Relaxed structures from a DFT study of Mg on Al's site in LaAlO3 (R-3c)

They can include metastable forms and reference structures, such as a clean host or a free molecule. Learned potentials proposed many of the starting structures, and made any amorphous part.

A periodic cell (31 Al, 32 La, 1 Mg and 96 O atoms, charge -1), relaxed in DD-r2SCAN (22.6% exact exchange):
160
Lattice="0 0 -13.0462 0 -12.3347 4.3487 -10.6821 6.1673 4.3487" pbc="T T T"
O -1.409 -0.637 -11.958
La -2.668 1.54 -11.956
Al -0.002 -6.165 -10.868
Al -2.666 -1.543 -10.87
O -0.165 -4.628 -9.773
O -3.896 -2.455 -9.77
O -1.247 -2.173 -9.787
O -2.826 0.002 -9.786
O -6.594 2.192 -9.785
Al -5.325 -3.09 -8.685
Al -0.001 -3.084 -8.697
Al -2.671 1.542 -8.697
Al -8.016 1.56 -8.685
O -1.414 -8.624 -7.624
O -4.08 -8.333 -7.604
O -2.508 -6.168 -7.609
O -4.083 -4.002 -7.608
O -6.754 -3.731 -7.6
O -1.417 -3.716 -7.609
O -5.163 -1.551 -7.577
La -2.669 -1.539 -7.61
O -6.744 0.64 -7.603
O -1.414 0.632 -7.614
O -9.428 0.928 -7.577
O -4.079 0.903 -7.606
O -7.846 3.088 -7.605
La -5.339 3.078 -7.612
O -9.427 5.255 -7.612
Al -0.004 -9.251 -6.526
Al -5.339 -9.247 -6.524
Al -8.014 -4.628 -6.519
Al -2.671 -4.625 -6.523
Al -5.339 0 -6.519
Al -0.004 -0.004 -6.521
Al -8.012 4.625 -6.523
O -0.18 -7.7 -5.468
La -0.004 -12.329 -5.433
O -1.264 -10.154 -5.439
O -3.929 -9.883 -5.431
O -5.497 -7.705 -5.436
La -2.674 -7.712 -5.435
O -9.265 -5.535 -5.424
O -3.926 -5.535 -5.436
O -6.6 -5.265 -5.433
O -1.26 -5.25 -5.437
La -10.678 -3.08 -5.436
O -8.163 -3.085 -5.433
La -5.348 -3.081 -5.435
O -2.835 -3.083 -5.437
O -6.602 -0.899 -5.432
O -1.263 -0.918 -5.442
O -9.276 -0.64 -5.429
O -3.929 -0.627 -5.421
La -8.012 1.536 -5.436
O -5.495 1.546 -5.437
La -2.675 1.543 -5.438
O -9.267 3.715 -5.436
Al -0.018 -6.161 -4.36
Al -5.342 -6.167 -4.349
Al -8.012 -1.542 -4.348
Al -2.672 -1.542 -4.348
Al -5.342 3.084 -4.349
O -2.517 -9.253 -3.259
O -4.096 -7.078 -3.258
O -6.758 -6.798 -3.26
O -1.447 -6.796 -3.275
O -10.53 -4.629 -3.26
La -8.013 -4.62 -3.261
O -5.178 -4.623 -3.272
La -2.671 -4.622 -3.259
O -6.749 -2.444 -3.267
O -1.414 -2.445 -3.264
O -9.423 -2.185 -3.264
O -4.079 -2.18 -3.26
La -10.677 -0.002 -3.261
O -7.862 0.001 -3.264
La -5.347 -0.004 -3.261
O -2.508 0 -3.26
La 0 -0.003 -3.261
O -9.425 2.181 -3.263
O -4.086 2.171 -3.263
O -6.76 2.452 -3.273
O -10.528 4.622 -3.26
La -8.015 4.624 -3.259
Al -2.676 -7.708 -2.175
Al -5.341 -3.086 -2.178
Al -0.002 -3.079 -2.172
Al -8.011 1.544 -2.178
Al -2.671 1.542 -2.174
O -0.182 -10.817 -1.073
O -3.934 -8.614 -1.087
O -6.598 -8.339 -1.085
O -1.274 -8.345 -1.084
O -8.179 -6.172 -1.092
La -5.339 -6.168 -1.087
O -2.832 -6.167 -1.086
O -6.597 -4.012 -1.119
O -1.261 -3.987 -1.088
O -9.28 -3.724 -1.094
O -3.929 -3.724 -1.088
La -8.013 -1.542 -1.051
O -5.489 -1.546 -1.097
La -2.675 -1.547 -1.084
O -0.167 -1.532 -1.093
O -9.271 0.648 -1.097
O -3.92 0.631 -1.091
O -6.583 0.922 -1.116
La -10.677 3.084 -1.084
O -8.165 3.088 -1.091
Al -0.015 -9.263 0.013
Al -8.009 -4.643 -0.012
Al -2.671 -4.626 0.001
Al -5.328 0.012 -0.012
Al -0.001 0 0.001
Al -8.012 4.625 0.001
O -7.832 -3.16 1.039
O -9.501 -0.89 1.035
O -6.701 -0.579 1.038
O -1.423 -9.882 1.092
O -5.176 -7.719 1.094
La -2.668 -7.704 1.085
O -6.744 -5.566 1.07
O -1.413 -5.527 1.089
O -9.431 -5.275 1.088
O -4.081 -5.264 1.089
La -10.662 -3.069 1.1
La -5.365 -3.073 1.1
O -2.511 -3.084 1.087
La -0.004 -3.083 1.088
O -4.069 -0.906 1.085
La -8.01 1.516 1.1
O -10.534 1.553 1.089
O -5.161 1.566 1.074
O -6.754 3.721 1.086
O -9.427 3.991 1.086
Al -5.34 -6.172 2.173
Mg -8.012 -1.542 2.175
La -10.66 -0.011 3.25
La -5.363 -0.015 3.25
O -1.256 -11.422 3.264
O -2.834 -9.251 3.261
La -5.343 -9.247 3.262
O -6.598 -7.075 3.264
O -1.264 -7.071 3.261
O -9.271 -6.805 3.263
O -3.929 -6.806 3.265
La -8.015 -4.6 3.25
O -5.491 -4.636 3.261
La -2.671 -4.629 3.26
O -9.324 -2.505 3.311
O -6.524 -2.194 3.315
O -8.193 0.076 3.311
O -9.28 2.482 3.279
Al -2.671 -7.709 4.349
O -7.86 -6.171 5.441
La -5.348 -6.167 5.434
O -10.535 -1.537 5.447
La -8.012 -1.542 5.401
O -9.442 -4.005 5.466
La -8.01 -7.707 7.608

A periodic cell (31 Al, 32 La, 1 Mg and 96 O atoms, charge -1), relaxed in r2SCAN:
160
Lattice="0 0 -13.1111 0 -12.3986 4.3704 -10.7375 6.1993 4.3704" pbc="T T T"
La -2.682 1.549 -12.016
Al -0.002 -6.197 -10.922
Al -2.68 -1.551 -10.924
O -1.261 -7.117 -9.829
O -0.174 -4.651 -9.822
O -3.906 -2.477 -9.812
O -1.243 -2.174 -9.841
O -2.849 0.003 -9.836
O -6.619 2.193 -9.829
Al -5.352 -3.105 -8.728
Al -0.001 -3.1 -8.74
Al -2.685 1.55 -8.74
Al -8.058 1.568 -8.728
O -1.43 -8.68 -7.66
O -1.434 -3.725 -7.651
La -5.367 3.094 -7.65
O -4.11 -8.367 -7.646
O -2.511 -6.201 -7.645
O -4.114 -4.034 -7.642
O -5.181 -1.561 -7.612
La -2.683 -1.547 -7.647
O -6.789 0.632 -7.638
O -1.43 0.625 -7.648
O -9.486 0.943 -7.619
O -4.109 0.916 -7.649
O -7.877 3.103 -7.641
O -9.485 5.271 -7.646
Al -5.367 -9.295 -6.557
Al -0.004 -9.298 -6.559
Al -8.056 -4.652 -6.551
Al -2.685 -4.649 -6.555
Al -5.367 -0.001 -6.551
Al -0.004 -0.004 -6.554
Al -8.054 4.65 -6.555
La -0.004 -12.393 -5.46
O -1.262 -10.215 -5.461
O -3.94 -9.924 -5.462
La -2.687 -7.752 -5.463
O -5.534 -7.745 -5.464
O -0.189 -7.738 -5.498
O -3.937 -5.574 -5.459
O -6.624 -5.281 -5.465
O -1.256 -5.265 -5.468
La -10.733 -3.096 -5.463
O -8.213 -3.1 -5.461
La -5.375 -3.097 -5.463
O -2.859 -3.098 -5.465
O -6.627 -0.912 -5.454
O -1.26 -0.932 -5.464
O -9.315 -0.633 -5.46
O -3.94 -0.619 -5.451
La -8.053 1.543 -5.463
O -5.532 1.555 -5.466
La -2.688 1.551 -5.465
O -9.305 3.724 -5.458
O -9.303 -5.573 -5.445
Al -5.37 -6.199 -4.37
Al -0.019 -6.194 -4.382
Al -8.054 -1.55 -4.37
Al -2.686 -1.55 -4.369
Al -5.37 3.099 -4.37
O -2.522 -9.302 -3.274
O -4.127 -7.125 -3.27
O -6.803 -6.824 -3.282
O -1.465 -6.821 -3.298
O -10.576 -4.655 -3.274
La -8.055 -4.643 -3.277
O -5.196 -4.648 -3.288
La -2.686 -4.646 -3.275
O -6.793 -2.467 -3.28
O -1.431 -2.469 -3.277
O -9.481 -2.188 -3.286
O -4.109 -2.182 -3.281
La -10.733 -0.003 -3.277
O -7.895 0 -3.278
La -5.375 -0.004 -3.277
O -2.512 -0.001 -3.274
La 0 -0.004 -3.277
O -9.484 2.182 -3.275
O -4.117 2.17 -3.276
O -6.805 2.473 -3.295
O -10.574 4.645 -3.276
La -8.057 4.647 -3.275
Al -2.69 -7.748 -2.186
Al -5.369 -3.102 -2.189
Al -0.003 -3.095 -2.183
Al -2.685 1.55 -2.185
Al -8.052 1.552 -2.189
O -0.192 -10.873 -1.079
O -3.944 -8.667 -1.087
O -6.623 -8.37 -1.094
O -1.27 -8.377 -1.095
O -8.231 -6.203 -1.099
La -5.366 -6.2 -1.092
O -2.854 -6.198 -1.092
O -6.622 -4.042 -1.121
O -1.259 -4.017 -1.089
O -9.319 -3.731 -1.102
O -3.941 -3.733 -1.097
O -5.527 -1.554 -1.103
La -2.688 -1.555 -1.089
La -8.054 -1.549 -1.056
O -0.177 -1.538 -1.101
O -9.308 0.642 -1.096
O -3.931 0.625 -1.091
O -6.606 0.937 -1.127
La -10.732 3.1 -1.089
O -8.215 3.105 -1.098
Al -0.015 -9.311 0.013
Al -8.05 -4.668 -0.012
Al -2.685 -4.65 0.001
Al -5.356 0.012 -0.012
Al -0.001 0 0.001
Al -8.054 4.649 0.001
O -7.861 -3.177 1.046
O -9.562 -0.908 1.044
O -6.747 -0.57 1.038
O -1.44 -9.924 1.092
O -5.194 -7.761 1.102
La -2.682 -7.744 1.09
O -6.788 -5.607 1.078
O -1.429 -5.566 1.098
O -9.489 -5.293 1.09
O -4.112 -5.282 1.09
La -10.718 -3.085 1.105
La -5.393 -3.09 1.105
O -2.516 -3.101 1.093
La -0.005 -3.099 1.093
O -4.101 -0.922 1.096
O -1.426 -0.631 1.088
La -8.052 1.525 1.106
O -10.58 1.559 1.097
O -5.179 1.574 1.08
O -6.798 3.73 1.095
O -9.485 4.02 1.087
Al -5.368 -6.204 2.184
Mg -8.054 -1.55 2.186
O -1.253 -11.469 3.277
La -5.37 -9.295 3.278
O -2.858 -9.298 3.275
O -6.623 -7.12 3.285
O -9.31 -6.829 3.276
O -3.94 -6.83 3.278
O -5.528 -4.659 3.275
La -2.684 -4.652 3.276
La -8.056 -4.624 3.266
O -9.361 -2.529 3.334
O -6.546 -2.192 3.327
La -10.715 -0.01 3.266
La -5.39 -0.014 3.266
O -8.247 0.078 3.326
O -9.32 2.507 3.293
Al -2.685 -7.749 4.37
La -8.054 -1.55 5.427
O -7.893 -6.204 5.469
La -5.377 -6.199 5.461
O -9.502 -4.037 5.499
O -6.8 -3.741 5.467
O -10.581 -1.546 5.474
La -8.051 -7.747 7.647

The perfect supercell (32 Al, 32 La and 96 O atoms), relaxed in HSEsol:
160
Lattice="0 0 -12.9794 0 -12.2856 4.3265 -10.6397 6.1428 4.3265" pbc="T T T"
O -1.246 -7.056 -9.733
O -0.168 -4.607 -9.734
O -3.906 -2.449 -9.733
O -1.246 -2.158 -9.735
O -2.828 0 -9.734
La -0.001 0 -9.734
O -6.566 2.158 -9.733
Al -0.001 -3.071 -8.652
Al -2.661 1.536 -8.652
O -1.415 -8.592 -7.57
O -2.493 -6.143 -7.571
La -0.001 -6.143 -7.571
O -4.075 -3.984 -7.57
O -1.415 -3.694 -7.572
O -5.153 -1.535 -7.571
La -2.661 -1.536 -7.571
O -6.735 0.623 -7.57
O -1.415 0.623 -7.57
O -4.075 0.914 -7.572
O -7.813 3.072 -7.571
La -5.321 3.072 -7.571
O -9.395 5.23 -7.57
Al -0.001 -9.214 -6.489
Al -2.661 -4.607 -6.489
Al -5.32 0 -6.489
Al -0.001 0 -6.489
Al -7.98 4.607 -6.489
O -1.246 -10.128 -5.407
O -3.906 -9.837 -5.409
O -5.488 -7.679 -5.407
La -2.66 -7.679 -5.408
O -0.168 -7.679 -5.407
O -9.226 -5.521 -5.407
O -3.906 -5.521 -5.407
O -6.566 -5.23 -5.409
O -1.246 -5.23 -5.409
O -8.148 -3.072 -5.407
La -5.32 -3.071 -5.408
O -2.828 -3.072 -5.407
La -0.001 -3.071 -5.408
O -6.566 -0.913 -5.407
O -1.246 -0.913 -5.407
O -9.226 -0.623 -5.409
O -3.906 -0.623 -5.409
La -7.98 1.536 -5.408
O -5.488 1.536 -5.407
La -2.66 1.536 -5.408
O -9.226 3.694 -5.407
Al -5.32 -6.143 -4.326
Al -0.001 -6.143 -4.326
Al -7.98 -1.536 -4.326
Al -2.661 -1.536 -4.326
Al -5.32 3.071 -4.326
O -2.493 -9.214 -3.245
La -0.001 -9.214 -3.244
O -4.075 -7.056 -3.243
O -6.735 -6.765 -3.245
O -1.415 -6.765 -3.245
O -10.473 -4.607 -3.245
La -7.981 -4.607 -3.244
O -5.153 -4.607 -3.245
La -2.661 -4.607 -3.244
O -6.735 -2.449 -3.243
O -1.415 -2.449 -3.243
O -9.395 -2.158 -3.245
O -4.075 -2.158 -3.245
O -7.813 0 -3.245
La -5.321 0 -3.244
O -2.493 0 -3.245
La -0.001 0 -3.244
O -9.395 2.158 -3.243
O -4.075 2.158 -3.243
O -6.735 2.449 -3.245
O -10.473 4.607 -3.245
La -7.98 4.607 -3.244
Al -2.661 -7.678 -2.163
Al -5.32 -3.071 -2.163
Al -0.001 -3.071 -2.163
Al -7.98 1.536 -2.163
Al -2.661 1.536 -2.163
O -0.168 -10.75 -1.081
O -3.906 -8.592 -1.08
O -6.566 -8.301 -1.082
O -1.246 -8.301 -1.082
O -8.148 -6.143 -1.081
La -5.32 -6.143 -1.081
O -2.828 -6.143 -1.081
La -0.001 -6.143 -1.081
O -6.566 -3.985 -1.08
O -1.246 -3.985 -1.08
O -9.226 -3.694 -1.082
O -3.906 -3.694 -1.082
La -7.98 -1.536 -1.081
O -5.488 -1.536 -1.081
La -2.66 -1.536 -1.081
O -0.168 -1.536 -1.081
O -9.226 0.622 -1.08
O -3.906 0.622 -1.08
O -6.566 0.913 -1.082
O -8.148 3.071 -1.081
La -5.32 3.071 -1.081
Al -0.001 -9.214 0.001
Al -7.98 -4.607 0.001
Al -2.661 -4.607 0.001
Al -5.32 0 0.001
Al -0.001 0 0.001
Al -7.98 4.607 0.001
O -1.415 -9.836 1.081
O -5.153 -7.678 1.082
La -2.661 -7.678 1.082
O -6.735 -5.52 1.083
O -1.415 -5.52 1.083
O -9.395 -5.229 1.081
O -4.075 -5.229 1.081
O -7.813 -3.071 1.082
La -5.321 -3.071 1.082
O -2.493 -3.071 1.082
La -0.001 -3.071 1.082
O -9.395 -0.913 1.083
O -4.075 -0.913 1.083
O -6.735 -0.622 1.081
O -1.415 -0.622 1.081
O -10.473 1.536 1.082
La -7.98 1.536 1.082
O -5.153 1.536 1.082
La -2.661 1.536 1.082
O -6.735 3.694 1.083
O -9.395 3.985 1.081
Al -5.32 -6.143 2.164
Al -0.001 -6.143 2.164
Al -7.98 -1.536 2.164
Al -2.661 -1.536 2.164
Al -5.32 3.071 2.164
O -1.246 -11.372 3.244
O -2.828 -9.214 3.246
La -0.001 -9.214 3.245
O -6.566 -7.056 3.246
O -9.226 -6.765 3.244
O -3.906 -6.765 3.244
La -7.98 -4.607 3.245
O -5.488 -4.607 3.246
La -2.66 -4.607 3.245
O -9.226 -2.449 3.246
O -6.566 -2.158 3.244
O -8.148 0 3.246
La -5.32 0 3.245
O -9.226 2.449 3.244
La -7.98 4.607 3.245
Al -2.661 -7.678 4.327
Al -5.32 -3.071 4.327
Al -7.98 1.536 4.327
O -4.075 -8.301 5.408
O -7.813 -6.143 5.408
La -5.321 -6.143 5.409
O -9.395 -3.985 5.41
O -6.735 -3.694 5.408
O -10.473 -1.535 5.408
La -7.98 -1.536 5.409
O -9.395 0.914 5.408
Al -7.98 -4.607 6.49

A periodic cell (31 Al, 32 La, 1 Mg and 96 O atoms, charge +1, net moment 2 μB), relaxed in HSEsol:
160
Lattice="0 0 -12.9794 0 -12.2856 4.3265 -10.6397 6.1428 4.3265" pbc="T T T"
Al -2.645 -1.532 -10.813
O -1.22 -2.169 -9.767
O -1.229 -7.066 -9.725
La -2.649 -4.617 -9.726
O -0.153 -4.626 -9.709
O -3.858 -2.463 -9.712
O -2.804 -0.009 -9.724
La -0.015 -0.017 -9.748
Al -2.673 1.528 -8.659
Al -2.653 -7.665 -8.637
Al -5.3 -3.08 -8.644
La -2.658 -10.744 -7.568
O -4.068 -8.283 -7.566
La -5.32 -6.143 -7.57
O -2.52 -6.117 -7.581
O -1.42 -3.682 -7.583
O -5.153 -1.543 -7.563
La -2.66 -1.533 -7.57
O -6.749 0.613 -7.581
O -1.42 0.646 -7.553
O -9.412 0.935 -7.564
O -4.085 0.907 -7.586
O -7.819 3.07 -7.579
La -5.331 3.059 -7.573
O -9.413 5.242 -7.555
O -1.397 -8.504 -7.465
O -4.087 -3.981 -7.542
Al -2.663 -4.597 -6.487
Al -5.322 -0.008 -6.5
Al -0.006 -0.014 -6.481
Al -7.981 4.599 -6.5
O -1.239 -10.129 -5.4
O -3.899 -9.852 -5.431
O -5.45 -7.683 -5.396
La -2.715 -7.674 -5.388
O -9.205 -5.522 -5.39
O -3.905 -5.496 -5.351
O -6.552 -5.237 -5.423
O -1.24 -5.242 -5.447
O -8.13 -3.083 -5.396
La -5.323 -3.062 -5.423
O -2.814 -3.08 -5.403
O -6.562 -0.914 -5.407
O -1.24 -0.942 -5.414
O -9.22 -0.645 -5.437
O -3.9 -0.633 -5.423
La -7.979 1.528 -5.425
O -5.469 1.528 -5.411
La -2.682 1.524 -5.399
O -9.213 3.689 -5.408
O -0.1 -7.69 -5.34
Al -5.342 -6.146 -4.309
Al -0.048 -6.069 -4.34
Al -7.98 -1.536 -4.339
Al -2.655 -1.544 -4.335
Al -10.635 3.077 -4.333
Al -5.32 3.068 -4.329
O -2.532 -9.202 -3.263
O -6.766 -6.775 -3.273
O -1.468 -6.736 -3.272
O -10.512 -4.591 -3.284
La -7.997 -4.612 -3.281
O -4.074 -2.175 -3.271
La -10.629 0.024 -3.281
O -7.838 0.01 -3.267
La -5.317 0.012 -3.258
O -2.504 0.002 -3.264
O -6.742 2.448 -3.277
O -10.482 4.626 -3.269
La -0.074 -9.283 -3.205
O -4.112 -7.043 -3.205
O -5.245 -4.613 -3.167
La -2.688 -4.591 -3.23
O -1.417 -2.454 -3.235
O -6.741 -2.435 -3.221
O -9.401 -2.152 -3.245
La -0.002 -0.009 -3.248
O -9.395 2.188 -3.235
O -4.076 2.173 -3.217
La -7.976 4.577 -3.242
Al -2.675 -7.673 -2.162
Al -10.618 -3.113 -2.17
Al -5.295 -3.029 -2.169
Al -7.974 1.546 -2.176
O -3.905 -8.587 -1.068
O -6.551 -8.307 -1.105
O -1.251 -8.32 -1.114
O -8.128 -6.156 -1.094
La -5.303 -6.182 -1.056
O -2.819 -6.151 -1.064
La -0.028 -6.14 -1.059
O -1.244 -3.988 -1.074
O -9.226 -3.74 -1.121
O -3.903 -3.702 -1.097
La -7.954 -1.5 -1.122
O -5.446 -1.532 -1.09
La -2.648 -1.526 -1.083
O -0.161 -1.535 -1.085
O -9.228 0.649 -1.09
O -3.879 0.621 -1.076
O -6.534 0.919 -1.149
La -10.626 3.082 -1.093
O -8.113 3.073 -1.083
O -0.204 -10.801 -1.046
O -6.583 -3.928 -1.006
Al -0.009 -9.24 -0.011
Al -8.023 -4.692 -0.013
Al -2.66 -4.607 0.002
Al -5.306 0.02 -0.02
Al -0.004 -0.003 -0.012
Al -7.975 4.605 -0.001
O -7.683 -3.132 0.883
O -9.509 -1.017 0.893
O -6.714 -0.537 1.005
O -5.142 1.575 1.045
O -1.426 -9.82 1.084
O -5.157 -7.685 1.078
La -2.661 -7.683 1.088
O -6.748 -5.566 1.084
O -1.418 -5.514 1.096
O -9.401 -5.211 1.1
O -4.08 -5.235 1.072
La -5.239 -3.055 1.129
O -2.514 -3.064 1.07
La 0 -3.067 1.075
O -4.069 -0.889 1.107
O -1.421 -0.617 1.069
O -10.464 1.52 1.099
La -7.948 1.558 1.079
O -6.736 3.716 1.104
O -9.401 3.978 1.061
Mg -7.953 -1.541 2.134
Al -2.648 -10.753 2.168
Al -5.316 -6.155 2.164
Al -10.636 3.073 2.164
O -1.226 -11.393 3.208
La -5.305 -9.209 3.244
O -9.216 -6.785 3.224
O -3.886 -6.793 3.22
O -9.259 -2.572 3.191
O -6.48 -2.196 3.244
La -5.327 -0.009 3.228
O -8.234 0.055 3.239
O -6.559 2.154 3.239
O -9.228 2.487 3.246
La -7.978 4.605 3.243
O -2.775 -9.232 3.302
O -6.548 -7.055 3.266
La -7.954 -4.639 3.269
O -5.454 -4.63 3.253
Al -8 1.545 4.316
O -7.831 -6.134 5.394
O -9.408 -3.98 5.434
O -6.742 -3.702 5.4
O -10.47 -1.526 5.364
La -7.977 -1.544 5.365
Al -5.314 -9.211 6.486
Al -7.978 -4.608 6.489
Al -10.633 -0.002 6.484
La -10.632 -3.074 7.552

A periodic cell (31 Al, 32 La, 1 Mg and 96 O atoms, net moment 1 μB), relaxed in HSEsol:
160
Lattice="0 0 -12.9794 0 -12.2856 4.3265 -10.6397 6.1428 4.3265" pbc="T T T"
O -1.415 -0.611 -11.893
Al -0.003 -6.144 -10.812
O -0.175 -4.626 -9.708
O -3.877 -2.465 -9.728
O -1.236 -2.166 -9.749
O -2.826 -0.008 -9.723
La 0.001 -0.015 -9.735
Al -0.001 -3.071 -8.657
Al -2.666 1.53 -8.653
Al -2.656 -7.663 -8.636
Al -5.306 -3.074 -8.642
La -2.656 -10.75 -7.563
O -2.49 -6.116 -7.594
O -4.079 -3.987 -7.563
O -6.738 -3.693 -7.56
O -1.415 -3.678 -7.566
O -5.125 -1.54 -7.551
La -2.661 -1.536 -7.572
O -6.741 0.609 -7.595
O -1.415 0.634 -7.562
O -4.076 0.918 -7.566
O -7.8 3.074 -7.577
La -5.326 3.063 -7.57
O -9.4 5.232 -7.57
O -1.39 -8.52 -7.478
O -4.061 -8.275 -7.549
O -9.404 0.934 -7.549
Al -5.314 -9.21 -6.492
Al -2.664 -4.605 -6.495
Al -5.323 -0.008 -6.495
Al -0.006 -0.019 -6.483
Al -7.981 4.603 -6.493
O -1.238 -10.138 -5.407
O -3.901 -9.844 -5.415
La -7.977 -7.673 -5.409
O -5.475 -7.691 -5.391
La -2.701 -7.681 -5.385
O -9.22 -5.533 -5.406
O -3.901 -5.54 -5.412
O -6.564 -5.244 -5.42
O -1.245 -5.236 -5.434
O -8.148 -3.082 -5.392
La -5.327 -3.067 -5.416
O -2.837 -3.087 -5.398
O -6.575 -0.915 -5.421
O -1.252 -0.942 -5.422
O -9.232 -0.634 -5.411
O -3.909 -0.625 -5.401
La -7.979 1.53 -5.417
O -5.491 1.526 -5.406
La -2.679 1.527 -5.399
O -9.228 3.68 -5.42
O -0.11 -7.691 -5.327
Al -5.325 -6.143 -4.327
Al -0.047 -6.066 -4.336
Al -7.98 -1.535 -4.331
Al -2.659 -1.543 -4.328
Al -5.324 3.071 -4.329
O -2.5 -9.204 -3.262
O -1.458 -6.725 -3.253
O -10.484 -4.596 -3.271
La -7.971 -4.609 -3.251
O -5.152 -4.597 -3.273
La -10.626 0.019 -3.273
O -7.817 0.009 -3.262
O -2.485 0.004 -3.258
O -6.738 2.459 -3.259
O -10.476 4.61 -3.259
La -0.02 -9.29 -3.193
O -4.094 -7.054 -3.229
O -6.743 -6.755 -3.246
La -2.685 -4.591 -3.236
O -1.407 -2.456 -3.25
O -6.727 -2.434 -3.247
O -4.065 -2.158 -3.24
O -9.394 -2.148 -3.228
La -5.321 -0.002 -3.25
O -9.391 2.173 -3.247
O -4.074 2.167 -3.226
La -7.978 4.603 -3.248
Al -2.673 -7.677 -2.161
Al -10.615 -3.111 -2.164
Al -5.317 -3.077 -2.171
Al -7.975 1.54 -2.171
Al -2.653 1.531 -2.155
O -0.201 -10.79 -1.052
O -3.914 -8.607 -1.087
O -6.565 -8.304 -1.091
O -1.269 -8.316 -1.089
O -8.157 -6.16 -1.078
O -2.835 -6.158 -1.057
La -5.322 -6.148 -1.079
La -0.031 -6.15 -1.054
O -6.562 -4.014 -1.125
O -1.252 -3.995 -1.088
O -9.227 -3.719 -1.1
O -3.907 -3.712 -1.094
La -7.944 -1.542 -1.082
O -5.47 -1.548 -1.084
La -2.666 -1.541 -1.079
O -0.186 -1.533 -1.082
O -9.231 0.635 -1.097
O -3.89 0.61 -1.086
O -6.54 0.925 -1.127
La -10.626 3.085 -1.092
O -8.136 3.071 -1.079
Al -0.021 -9.23 0.012
Al -7.972 -4.628 -0.015
Al -2.669 -4.606 0.003
Al -5.307 0.014 -0.015
Al -0.003 -0.002 -0.006
O -9.508 -0.985 0.913
O -7.773 -3.149 1.023
O -6.709 -0.549 1.02
O -1.427 -9.821 1.097
O -5.143 -7.68 1.074
La -2.667 -7.678 1.086
O -6.724 -5.553 1.066
O -1.415 -5.514 1.089
O -9.399 -5.246 1.09
O -4.073 -5.22 1.092
La -5.338 -3.067 1.091
O -2.491 -3.061 1.064
La -0.005 -3.066 1.077
O -4.071 -0.901 1.091
O -10.447 1.53 1.096
La -7.948 1.552 1.081
O -5.128 1.572 1.051
O -6.726 3.712 1.086
O -9.392 3.987 1.08
La -10.638 6.136 1.084
Al -5.319 -6.148 2.16
Mg -7.971 -1.561 2.152
Al -2.658 -1.538 2.163
Al -10.638 3.075 2.168
O -1.237 -11.378 3.233
La -5.312 -9.207 3.241
O -6.563 -7.062 3.24
O -1.243 -7.071 3.249
O -9.23 -6.78 3.238
O -3.903 -6.785 3.236
La -7.977 -4.594 3.23
La -2.666 -4.608 3.244
La -5.332 -0.018 3.23
O -8.246 0.071 3.23
O -6.567 2.153 3.226
O -2.799 -9.231 3.302
O -5.485 -4.623 3.254
O -9.298 -2.514 3.257
O -6.497 -2.166 3.295
O -9.238 2.5 3.266
Al -7.978 -7.673 4.322
Al -8 1.549 4.317
O -7.82 -6.135 5.395
La -5.329 -6.138 5.403
O -9.413 -3.984 5.439
O -10.484 -1.525 5.401
La -7.987 -1.544 5.369
Al -7.983 -4.61 6.49
La -10.632 -3.073 7.564
